Relaxed structures from a DFT study of randomly placed Hf vacancies in HfSi2 (Cmcm); 5.9 per 100 lattice sites, or 18% of the Hf sites

They can include metastable forms, forms that only their symmetry keeps from distorting, and reference structures, such as a clean host or a free molecule. Many lattices were held, and may come from another functional. Learned potentials proposed many of the starting structures, and made any amorphous part.

A periodic cell (56 Hf and 136 Si atoms), relaxed in PBEsol with the lattice free:
192
Lattice="0.0101 -14.0057 -0.0045 3.6206 -0.0067 -14.4756 14.5104 -0.0092 3.6261" pbc="T T T"
Si 5.557 -13.192 -13.599
Si 3.625 -10.516 -13.587
Hf 5.453 -8.486 -13.614
Si 5.455 -3.512 -13.594
Hf 3.662 -1.452 -13.571
Si 7.253 -6.315 -13.532
Si 3.446 -6.109 -13.399
Hf 3.682 -12.573 -11.815
Si 10.912 -7.691 -11.753
Hf 5.461 -5.518 -11.754
Si 10.888 -3.588 -11.757
Si 14.473 -3.599 -11.759
Hf 10.857 -12.622 -11.726
Hf 14.531 -12.594 -11.744
Si 9.061 -10.552 -11.724
Si 12.686 -10.522 -11.729
Si 5.45 -10.407 -11.683
Si 7.066 -7.985 -11.654
Si 3.748 -7.853 -11.69
Si 14.46 -7.675 -11.716
Hf 9.035 -5.565 -11.732
Si 3.628 -3.446 -11.712
Si 7.264 -3.388 -11.731
Si 8.912 -0.898 -11.69
Si 12.679 -0.833 -11.727
Hf 7.216 -12.62 -11.644
Si 5.443 -1.043 -11.516
Si 7.233 -10.44 -9.954
Hf 9.072 -8.435 -10.004
Si 3.566 -6.182 -10.015
Si 10.99 -6.131 -9.992
Si 14.499 -6.058 -9.955
Si 12.665 -3.634 -9.983
Si 5.456 -3.23 -9.953
Si 9.009 -13.444 -9.85
Si 5.29 -13.347 -9.851
Si 16.345 -13.34 -9.917
Si 12.712 -13.241 -9.916
Si 3.661 -10.52 -9.924
Si 10.855 -10.518 -9.942
Si 14.516 -10.519 -9.911
Hf 12.68 -8.424 -9.871
Hf 16.332 -8.422 -9.945
Si 7.197 -6.362 -9.926
Si 16.357 -3.62 -9.899
Si 9.008 -3.457 -9.946
Hf 10.848 -1.477 -9.921
Hf 14.528 -1.512 -9.909
Si 3.885 -7.865 -8.304
Si 5.396 -10.431 -8.205
Si 7.225 -8.024 -8.157
Si 3.644 -3.364 -8.174
Hf 10.88 -12.557 -8.114
Hf 14.568 -12.617 -8.094
Hf 7.222 -12.526 -8.141
Si 12.716 -10.528 -8.114
Si 16.348 -10.507 -8.137
Si 9.085 -10.383 -8.075
Si 14.586 -7.6 -8.114
Hf 9.05 -5.561 -8.14
Hf 12.681 -5.585 -8.102
Hf 5.462 -5.488 -8.147
Si 14.543 -3.594 -8.123
Si 10.885 -3.525 -8.11
Si 7.267 -3.294 -8.145
Si 8.599 -1.099 -8.11
Si 12.681 -0.844 -8.119
Si 10.698 -7.795 -8.038
Si 5.642 -0.846 -8.038
Si 16.512 -0.826 -7.943
Si 8.997 -13.402 -6.38
Si 2.142 -13.06 -6.404
Si 5.168 -13.011 -6.389
Hf 1.881 -8.484 -6.425
Si 3.667 -6.289 -6.385
Si 14.627 -5.963 -6.378
Si 16.369 -3.57 -6.397
Si 12.713 -13.224 -6.327
Si 3.647 -10.801 -6.316
Si 7.289 -10.46 -6.33
Si 14.513 -10.498 -6.318
Si 10.852 -10.41 -6.338
Hf 5.443 -8.504 -6.278
Hf 12.688 -8.416 -6.348
Hf 16.344 -8.449 -6.286
Si 7.295 -6.453 -6.334
Si 12.695 -3.606 -6.269
Si 1.861 -3.475 -6.333
Si 9.035 -3.473 -6.32
Si 5.491 -3.396 -6.335
Hf 10.846 -1.46 -6.327
Hf 14.503 -1.503 -6.308
Hf 3.652 -1.399 -6.282
Si 16.618 -13.043 -6.182
Si 10.941 -6.263 -6.206
Hf 10.86 -12.527 -4.551
Si 1.851 -10.566 -4.568
Si 14.487 -7.605 -4.56
Hf 1.821 -5.591 -4.567
Hf 5.459 -5.566 -4.557
Si 7.241 -3.391 -4.578
Si 8.848 -1.006 -4.647
Si 16.533 -0.792 -4.609
Hf 14.565 -12.615 -4.526
Hf 7.273 -12.536 -4.527
Si 5.399 -10.612 -4.533
Si 16.362 -10.598 -4.548
Si 12.718 -10.507 -4.534
Si 9.063 -10.295 -4.541
Si 7.628 -8.105 -4.546
Si 10.57 -7.997 -4.537
Si 3.64 -7.799 -4.529
Hf 9.012 -5.564 -4.531
Hf 16.375 -5.546 -4.494
Si 10.918 -3.623 -4.532
Si 14.534 -3.557 -4.493
Si 3.657 -3.501 -4.54
Si 12.681 -0.797 -4.521
Si 1.882 -0.522 -4.519
Si 5.474 -0.549 -4.543
Si 9.063 -13.316 -2.774
Hf 12.688 -8.419 -2.757
Si 7.274 -6.454 -2.774
Si 10.946 -6.272 -2.844
Si 14.351 -6.014 -2.83
Si 12.705 -3.608 -2.778
Hf 10.85 -1.464 -2.762
Si 12.704 -13.205 -2.728
Si 2.16 -12.911 -2.741
Si 5.125 -12.941 -2.748
Si 3.637 -10.745 -2.73
Si 7.311 -10.455 -2.724
Si 14.517 -10.515 -2.743
Si 10.839 -10.416 -2.729
Hf 1.827 -8.503 -2.732
Hf 5.445 -8.511 -2.743
Si 3.629 -6.2 -2.728
Si 1.824 -3.505 -2.735
Si 5.46 -3.507 -2.725
Si 9.027 -3.509 -2.719
Hf 3.647 -1.407 -2.747
Hf 7.212 -1.418 -2.673
Hf 14.547 -1.446 -2.737
Si 10.755 -7.816 -0.996
Si 14.538 -7.764 -0.989
Hf 9.059 -5.613 -0.969
Si 1.865 -0.583 -0.985
Hf 7.271 -12.551 -0.931
Hf 14.538 -12.579 -0.918
Hf 10.867 -12.55 -0.924
Si 1.841 -10.591 -0.908
Si 5.405 -10.582 -0.889
Si 12.706 -10.49 -0.934
Si 9.065 -10.383 -0.947
Si 7.342 -7.916 -0.937
Si 3.653 -7.813 -0.93
Hf 1.81 -5.593 -0.883
Hf 5.448 -5.609 -0.912
Hf 12.669 -5.588 -0.89
Si 3.638 -3.504 -0.913
Si 7.238 -3.513 -0.921
Si 10.867 -3.521 -0.933
Si 14.522 -3.501 -0.907
Si 9.056 -0.81 -0.896
Si 12.683 -0.84 -0.935
Si 5.379 -0.565 -0.935
Si 3.627 -10.686 0.845
Si 12.707 -13.265 0.884
Si 9.06 -13.224 0.92
Si 5.327 -13.123 0.896
Si 7.257 -10.531 0.933
Si 10.885 -10.51 0.923
Si 14.482 -10.516 0.884
Hf 5.425 -8.475 0.933
Hf 9.076 -8.439 0.946
Hf 12.676 -8.42 0.89
Si 14.532 -6.254 0.878
Si 7.352 -6.152 0.947
Si 5.419 -3.519 0.895
Si 12.712 -3.502 0.892
Hf 7.228 -1.461 0.923
Hf 10.857 -1.481 0.914
Hf 3.601 -1.398 0.869
Hf 14.534 -1.442 0.888
Si 10.748 -6.162 0.953
Si 9.054 -3.643 0.954
Hf 14.516 -12.586 2.689
Si 12.711 -10.492 2.715
Si 14.521 -7.743 2.742
Hf 12.711 -5.567 2.679
Si 14.531 -3.498 2.709
Si 12.701 -0.869 2.719

A periodic cell (56 Hf and 136 Si atoms), relaxed in PBEsol with the lattice free:
192
Lattice="-3.6325 0.0147 14.4662 -0.0203 13.9997 -3.6067 -14.5684 0.0151 -3.6263" pbc="T T T"
Hf -14.545 12.541 -6.391
Si -10.928 10.432 -4.556
Si -9.066 13.426 -4.551
Si -14.553 6.318 -4.536
Si -7.305 10.514 -4.491
Si -14.551 10.596 -4.463
Si -12.861 13.207 -4.507
Si -5.452 13.307 -4.497
Si -12.548 0.917 -2.799
Si -10.946 3.356 -2.809
Hf -9.073 5.442 -2.836
Si -11.037 7.865 -2.793
Si -14.439 7.962 -2.838
Si -12.771 10.476 -2.792
Hf -10.93 12.556 -2.767
Si -14.584 3.526 -2.728
Hf -5.519 5.489 -2.682
Hf -12.735 5.569 -2.705
Si -7.313 7.6 -2.695
Si -3.645 7.701 -2.735
Si -9.114 10.489 -2.733
Si -5.448 10.615 -2.697
Si -1.85 10.553 -2.74
Hf -7.319 12.598 -2.69
Hf -14.552 1.417 -0.975
Si -14.564 10.648 -0.953
Si -12.947 12.98 -1.049
Si -5.313 13.154 -1.044
Si -9.15 13.304 -0.95
Hf -3.641 1.395 -0.918
Hf -10.913 1.48 -0.851
Si -5.507 3.37 -0.893
Si -12.759 3.521 -0.899
Si -1.831 3.488 -0.911
Si -9.096 3.592 -0.852
Si -3.674 6.203 -0.897
Si -14.573 6.389 -0.94
Hf -9.132 8.398 -0.927
Hf -12.761 8.49 -0.921
Hf -5.477 8.462 -0.921
Hf -1.851 8.51 -0.901
Si -10.936 10.51 -0.928
Si -7.318 10.505 -0.906
Si -3.67 10.628 -0.948
Si -7.495 5.997 -0.802
Si -10.76 6.154 -0.843
Si -1.74 12.98 -0.832
Si -5.584 0.905 0.847
Si -8.93 0.983 0.8
Si -7.318 3.449 0.838
Si -1.877 0.562 0.924
Si -12.78 0.707 0.914
Si -14.565 3.515 0.872
Si -3.647 3.478 0.902
Si -10.905 3.645 0.898
Hf -5.477 5.533 0.889
Hf -12.786 5.632 0.875
Hf -1.831 5.58 0.894
Si -7.336 7.687 0.872
Si -11.02 7.846 0.943
Si -3.651 7.839 0.913
Si -16.392 10.516 0.936
Si -9.127 10.497 0.886
Si -5.495 10.51 0.924
Si -1.797 10.595 0.933
Hf -10.979 12.551 0.875
Hf -7.317 12.592 0.892
Si -14.419 7.894 1.04
Si -12.754 10.399 0.984
Hf -14.56 12.564 0.996
Hf -3.674 12.573 0.959
Si -10.876 6.241 2.647
Hf -3.645 1.416 2.718
Hf -14.565 1.478 2.718
Hf -10.895 1.479 2.657
Hf -7.308 1.486 2.748
Si -5.467 3.513 2.737
Si -1.815 3.491 2.701
Si -16.394 3.629 2.743
Si -12.735 3.555 2.694
Si -9.112 3.625 2.67
Si -7.389 6.149 2.668
Si -3.67 6.221 2.711
Hf -16.41 8.447 2.714
Hf -5.506 8.415 2.727
Hf -9.11 8.454 2.713
Hf -1.801 8.459 2.73
Si -7.308 10.515 2.718
Si -3.666 10.488 2.737
Si -1.668 13.073 2.653
Si -14.649 6.202 2.806
Si -14.552 10.452 2.755
Si -10.967 10.54 2.759
Si -5.512 13.238 2.758
Si -16.398 13.332 2.784
Si -9.338 13.058 2.886
Si -12.596 13.328 2.904
Si -14.374 7.962 4.391
Si -12.73 0.667 4.46
Si -5.484 0.741 4.506
Si -1.754 0.66 4.499
Si -16.386 0.753 4.481
Si -10.923 3.535 4.489
Si -3.652 3.518 4.498
Si -14.577 3.632 4.493
Hf -12.69 5.642 4.539
Hf -9.121 5.598 4.508
Hf -1.805 5.583 4.496
Si -10.957 7.811 4.524
Si -12.735 10.413 4.467
Si -16.384 10.546 4.525
Si -5.485 10.492 4.541
Hf -14.549 12.596 4.531
Hf -3.639 12.58 4.523
Si -9.12 0.705 4.565
Si -7.313 3.517 4.562
Hf -5.497 5.606 4.575
Si -3.657 7.724 4.565
Si -7.431 7.821 4.631
Si -9.141 10.42 4.612
Hf -7.329 12.553 4.568
Si -16.382 3.658 6.235
Si -14.65 6.274 6.22
Hf -14.528 1.486 6.267
Hf -10.931 1.486 6.268
Hf -3.63 1.471 6.311
Si -12.737 3.546 6.282
Si -5.498 3.497 6.343
Hf -16.356 8.428 6.27
Si -7.334 10.413 6.346
Si -14.545 10.535 6.336
Si -10.869 10.466 6.347
Si -5.47 13.214 6.324
Si -9.311 13.314 6.309
Si -16.331 13.354 6.314
Si -12.572 13.363 6.253
Hf -7.331 1.437 6.376
Si -9.113 3.597 6.374
Si -3.493 6.032 6.441
Si -7.478 6.213 6.446
Hf -12.746 8.447 6.394
Hf -5.47 8.43 6.368
Si -3.654 10.514 6.352
Si -10.752 6.241 6.467
Si -10.669 8.029 7.995
Si -14.571 3.44 8.149
Si -7.341 3.582 8.149
Si -3.633 3.587 8.137
Hf -16.383 5.589 8.147
Hf -12.778 5.553 8.119
Hf -5.489 5.581 8.133
Si -3.619 7.689 8.133
Si -7.492 7.898 8.073
Si -9.126 10.453 8.134
Si -5.474 10.525 8.129
Hf -14.537 12.623 8.135
Hf -7.345 12.573 8.074
Si -9.3 0.848 8.186
Si -5.46 0.859 8.157
Si -16.185 1.04 8.246
Si -10.923 3.495 8.165
Si -14.661 7.857 8.19
Si -16.36 10.427 8.152
Si -12.748 10.546 8.151
Hf -10.919 12.575 8.195
Hf -3.664 12.591 8.187
Si -12.638 1.2 8.361
Si -7.481 6.146 9.815
Si -10.763 6.207 9.757
Si -12.78 3.312 9.875
Si -16.364 3.452 9.927
Si -9.183 3.525 9.906
Si -3.566 6.182 9.926
Si -14.582 6.296 9.943
Hf -12.691 8.412 9.921
Hf -5.491 8.444 9.923
Si -3.629 10.471 9.932
Hf -7.327 1.446 9.95
Hf -3.605 1.477 9.966
Si -5.486 3.512 9.952
Hf -9.112 8.486 10.042
Si -7.28 10.633 10.008
Si -5.674 12.976 10.055
Si -12.5 1.016 11.682
Si -9.426 0.973 11.749
Hf -5.48 5.601 11.74
Si -5.463 0.702 11.791
Si -10.946 3.165 11.771
Si -7.29 3.491 11.764
Si -3.656 3.52 11.77
Si -3.532 7.915 11.802
Hf -3.65 1.43 13.594

A periodic cell (56 Hf and 136 Si atoms), relaxed in PBEsol with the lattice free:
192
Lattice="-3.6269 -0.0203 14.4686 3.6166 -14.0384 0.0187 14.4793 -0.0011 3.6101" pbc="T T T"
Si 5.45 -13.24 0.925
Si 3.574 -10.432 0.939
Hf 5.426 -8.401 0.922
Hf 3.659 -1.471 0.949
Si 3.514 -6.101 0.978
Si 1.818 -3.607 0.96
Hf 10.895 -12.499 2.649
Si 3.386 -7.818 2.614
Hf 3.63 -12.589 2.743
Si 5.428 -10.531 2.705
Si 9.036 -10.492 2.69
Si 12.66 -10.265 2.686
Si 11.259 -8.113 2.729
Si 7.257 -7.688 2.679
Hf 9.017 -5.515 2.699
Si 3.625 -3.531 2.748
Si 10.857 -3.393 2.707
Hf 7.279 -12.609 2.757
Hf 14.409 -12.497 2.811
Hf 5.421 -5.55 2.768
Si 7.231 -3.382 2.779
Si 8.931 -0.835 2.809
Si 1.83 -0.72 2.753
Si 5.677 -0.712 2.895
Si 3.461 -6.171 4.397
Si 16.275 -13.288 4.506
Si 14.462 -10.323 4.543
Hf 5.399 -8.453 4.487
Hf 9.043 -8.501 4.526
Si 10.876 -6.413 4.457
Si 1.838 -3.563 4.462
Si 9.009 -3.459 4.542
Si 12.65 -3.491 4.545
Si 5.493 -3.417 4.543
Hf 0.018 -1.44 4.536
Hf 3.719 -1.404 4.505
Hf 14.462 -1.434 4.519
Si 7.235 -10.6 4.555
Si 10.887 -10.556 4.559
Si 3.604 -10.545 4.553
Hf 1.788 -8.477 4.605
Si 14.669 -6.361 4.621
Si 7.22 -6.211 4.552
Hf 10.759 -1.406 4.616
Si 12.428 -13.295 4.67
Si 5.618 -13.247 4.736
Si 9.193 -12.945 4.742
Si 14.531 -8.193 6.095
Si 11.035 -7.984 6.215
Si 5.961 -0.791 6.203
Hf 14.457 -12.541 6.297
Si 9.052 -10.778 6.306
Si 5.434 -10.584 6.329
Si 12.628 -10.475 6.274
Si 16.269 -10.447 6.317
Si 7.22 -7.829 6.325
Hf 9.039 -5.572 6.322
Hf 12.666 -5.612 6.291
Hf 1.803 -5.523 6.305
Si 14.506 -3.562 6.314
Si -0.02 -3.511 6.308
Si 10.855 -3.541 6.323
Si 8.484 -1.071 6.296
Si 12.647 -0.771 6.334
Hf 3.606 -12.634 6.364
Si 1.788 -10.556 6.369
Si 3.627 -7.666 6.352
Hf 5.384 -5.515 6.35
Si 7.24 -3.415 6.362
Si 3.611 -3.349 6.401
Si 2.045 -1.017 6.469
Si 12.391 -13.277 7.947
Si 14.609 -6.311 7.944
Si 9.152 -13.338 8.011
Si 5.664 -13.239 7.99
Si 16.261 -13.221 8.144
Si 7.246 -10.678 8.058
Si 10.867 -10.661 8.104
Hf 9.068 -8.534 8.082
Si 10.86 -6.331 8.091
Si 7.216 -6.218 8.12
Si 9.01 -3.479 8.133
Si 12.654 -3.525 8.11
Hf -0.019 -1.468 8.127
Hf 10.773 -1.423 8.073
Si 1.768 -13.276 8.15
Si 14.461 -10.56 8.166
Si 3.615 -10.544 8.156
Hf 1.802 -8.452 8.162
Hf 5.416 -8.492 8.15
Hf 12.699 -8.486 8.153
Si 3.467 -6.081 8.231
Si 1.822 -3.545 8.182
Si 5.438 -3.272 8.152
Si 0.159 -6.005 8.269
Si 5.376 -1.037 9.683
Si 1.98 -0.862 9.788
Si 8.857 -0.83 9.783
Hf 7.288 -12.666 9.941
Hf 3.64 -12.648 9.918
Hf 14.411 -12.642 9.923
Si 9.051 -10.57 9.922
Si 7.236 -7.82 9.915
Si 10.87 -7.844 9.937
Hf 9.049 -5.585 9.941
Hf 12.676 -5.591 9.94
Hf 5.416 -5.53 9.93
Si 0.009 -3.587 9.923
Si 3.586 -3.469 9.893
Si 10.853 -3.503 9.917
Si 7.241 -3.449 9.909
Si -1.832 -0.833 9.947
Si 12.623 -0.817 9.916
Hf 10.831 -12.643 9.993
Si 5.442 -10.566 9.951
Si 1.802 -10.548 9.974
Si 12.648 -10.537 9.965
Si 14.464 -7.652 9.996
Si 0.049 -7.596 10.006
Si 3.578 -7.63 10.006
Si 5.447 -13.339 11.721
Si 7.24 -10.567 11.728
Si 10.846 -10.556 11.746
Hf 9.043 -8.479 11.71
Si 1.797 -3.772 11.748
Hf 0.041 -1.511 11.722
Hf 7.223 -1.473 11.722
Hf 10.798 -1.452 11.745
Si 9.029 -13.474 11.76
Si 12.651 -13.385 11.784
Si 1.822 -13.277 11.777
Si 14.457 -10.562 11.782
Si -0.024 -10.514 11.783
Si 3.626 -10.54 11.758
Hf 5.443 -8.46 11.777
Hf 12.662 -8.462 11.815
Hf 1.801 -8.442 11.787
Si 7.217 -6.293 11.783
Si 10.862 -6.311 11.802
Si 0.339 -6.008 11.839
Si 3.282 -5.948 11.754
Si 5.451 -3.556 11.773
Si -1.838 -3.514 11.766
Si 9.032 -3.542 11.767
Si 12.636 -3.526 11.763
Hf 3.621 -1.52 11.769
Si 3.574 -7.598 13.544
Hf -1.826 -5.598 13.508
Hf -0.006 -12.58 13.596
Hf 3.636 -12.618 13.568
Hf 7.251 -12.6 13.59
Hf 10.815 -12.591 13.566
Hf 14.461 -12.627 13.605
Si 1.801 -10.518 13.587
Si 5.417 -10.532 13.573
Si 12.669 -10.54 13.605
Si 9.042 -10.437 13.614
Si -0.071 -7.671 13.618
Hf 5.445 -5.584 13.601
Hf 9.034 -5.579 13.6
Hf 12.661 -5.589 13.614
Si 0.026 -3.612 13.574
Si 3.592 -3.617 13.569
Si 10.848 -3.514 13.591
Si 7.234 -3.437 13.614
Si -1.785 -0.858 13.577
Si 1.809 -0.81 13.55
Si 7.395 -7.955 13.669
Si 10.68 -8.007 13.676
Si 5.576 -0.985 13.669
Si 8.867 -0.907 13.682
Si 3.416 -5.984 15.26
Si 1.82 -3.653 15.32
Hf 3.603 -1.487 15.334
Si 9.102 -13.412 15.407
Si 5.432 -13.324 15.413
Si 12.569 -13.289 15.436
Si 3.615 -10.531 15.382
Si 10.817 -10.453 15.383
Si 7.255 -10.44 15.351
Hf 12.662 -8.452 15.375
Hf 5.428 -8.442 15.371
Si 10.792 -6.444 15.419
Si 9.012 -3.479 15.424
Si 5.486 -3.439 15.369
Hf 10.814 -1.431 15.398
Si 7.286 -6.42 15.461
Si 8.801 -0.929 17.104
Si 12.657 -10.424 17.235
Hf 9.071 -5.603 17.24
Si 10.875 -3.535 17.191
Si 10.693 -7.989 17.311
